Relaxed surfaces of Lu2NiIn2Sn4 (Cmmm)

Miller indices refer to the conventional cell with roughly a = 4.4 Å, b = 22.1 Å, c = 4.4 Å. A slab's termination, or an adsorbate's site, needn't be the most stable one. Unless it was free, the lattice is the bulk crystal's, which may come from another functional.

A (010) slab (2 In, 2 Lu, 1 Ni and 4 Sn atoms), relaxed in r2SCAN with the first 4 atoms held:
9
Lattice="4.2444 0 0 0 4.3829 0 0 0 24.0278" pbc="T T F"
In 2.122 0 10.757
Sn 0 2.191 10.812
Lu 0 0 13.259
Sn 2.122 2.191 13.796
Sn 0 2.191 7.64
In 2.122 0 7.712
Ni 2.122 2.191 9.235
Lu 2.122 0 16.116
Sn 0 2.191 16.072

A (130) slab (6 In, 6 Lu, 3 Ni and 12 Sn atoms), relaxed in r2SCAN:
27
Lattice="4.3829 0 0 0 12.9135 0 0 0 25.4948" pbc="T T F"
Sn 2.191 7.663 7.637
Sn 2.191 3.644 8.232
In 0 12.756 8.244
Lu 0 9.476 8.875
Ni 2.191 1.124 9.126
Lu 0 5.827 9.106
In 0 2.437 9.783
Sn 2.191 11.553 10.039
Sn 2.191 7.876 10.512
Sn 2.191 4.984 11.215
Sn 2.191 1.368 11.689
In 0 10.566 11.932
Lu 0 7.312 12.589
Ni 2.191 11.867 12.747
Lu 0 3.509 12.906
In 0 0.255 13.563
Sn 2.191 9.453 13.806
Sn 2.191 5.837 14.28
Sn 2.191 2.945 14.983
Sn 2.191 12.181 15.455
In 0 8.383 15.712
Lu 0 4.994 16.389
Ni 2.191 9.697 16.369
Lu 0 1.345 16.619
Sn 2.191 7.177 17.263
In 0 10.978 17.251
Sn 2.191 3.158 17.857

A (151) slab (10 In, 10 Lu, 5 Ni and 20 Sn atoms), relaxed in r2SCAN:
45
Lattice="6.1012 0 0 1.2805 13.5768 0 0 0 26.1254" pbc="T T F"
In 0.62 4.59 7.304
Sn 3.948 5.704 7.737
Lu 2.83 8.672 7.949
Sn 5.886 9.078 7.906
Sn 1.404 11.571 7.875
Ni 2.758 3.436 8.145
Sn 1.371 1.296 8.313
In 4.445 1.361 8.382
Lu 4.405 11.955 8.365
In 4.435 3.883 10.136
Sn 1.381 3.952 10.268
Lu 5.912 6.807 10.258
Sn 4.413 9.77 10.509
Ni 6.01 1.751 10.563
Sn 2.858 7.184 10.583
Lu 1.318 10.255 10.82
In 2.748 13.199 10.859
Sn 5.812 13.151 10.891
In 1.455 2.126 12.687
Sn 4.497 2.17 12.723
Lu 2.967 5.087 12.849
Ni 3.051 0 13.063
Sn 6.017 5.488 13.073
Sn 1.365 8.089 13.053
Lu 4.415 8.49 13.277
Sn 2.885 11.406 13.403
In 5.926 11.451 13.438
Sn 1.57 0.425 15.234
In 4.633 0.377 15.267
Lu 6.064 3.322 15.306
Sn 4.524 6.393 15.542
Sn 2.969 3.807 15.617
Ni 1.372 11.826 15.562
Lu 1.47 6.77 15.867
Sn 6.001 9.625 15.858
In 2.947 9.694 15.989
In 2.936 12.216 17.743
Lu 2.977 1.622 17.76
Sn 6.01 12.281 17.813
Ni 4.624 10.141 17.981
Sn 1.496 4.498 18.22
Lu 4.551 4.905 18.176
Sn 5.978 2.006 18.251
Sn 3.434 7.873 18.389
In 6.762 8.987 18.821

A (041) slab (8 In, 8 Lu, 4 Ni and 16 Sn atoms), relaxed in r2SCAN:
36
Lattice="4.2444 0 0 -2.1222 14.25 0 0 0 27.5704" pbc="T T F"
Sn 2.124 14.069 7.632
Sn 0.001 6.359 7.81
In 0.001 10.299 7.972
Lu 0 3.107 8.133
Ni 0.001 12.896 8.651
Sn 2.122 4.975 9.255
Lu 2.123 8.253 9.318
In 2.122 1.168 9.384
Sn 2.122 11.665 9.53
Sn 0 2.553 11.153
Lu 0 5.898 11.295
Sn 0 9.326 11.326
In 0 13.025 11.298
Ni 2.122 1.327 12.095
Sn 2.123 7.709 12.652
In 2.122 3.912 12.826
Lu 2.122 11.066 12.83
Sn 0 0.072 13.075
Sn 0 5.32 14.495
In 2.123 1.48 14.744
Lu 0 8.576 14.741
Sn 0 11.934 14.918
Ni 2.122 4.065 15.476
Sn 2.122 10.316 16.244
In 2.122 6.617 16.272
Lu 2.122 13.744 16.275
Sn 0 2.839 16.417
Sn 0 7.978 18.04
In 2.122 4.224 18.186
Sn 2.122 0.417 18.316
Lu -0.001 11.389 18.252
Ni 2.121 6.746 18.919
Lu 0 2.285 19.437
In 2.121 9.344 19.599
Sn 2.121 13.283 19.761
Sn -0.001 5.573 19.938
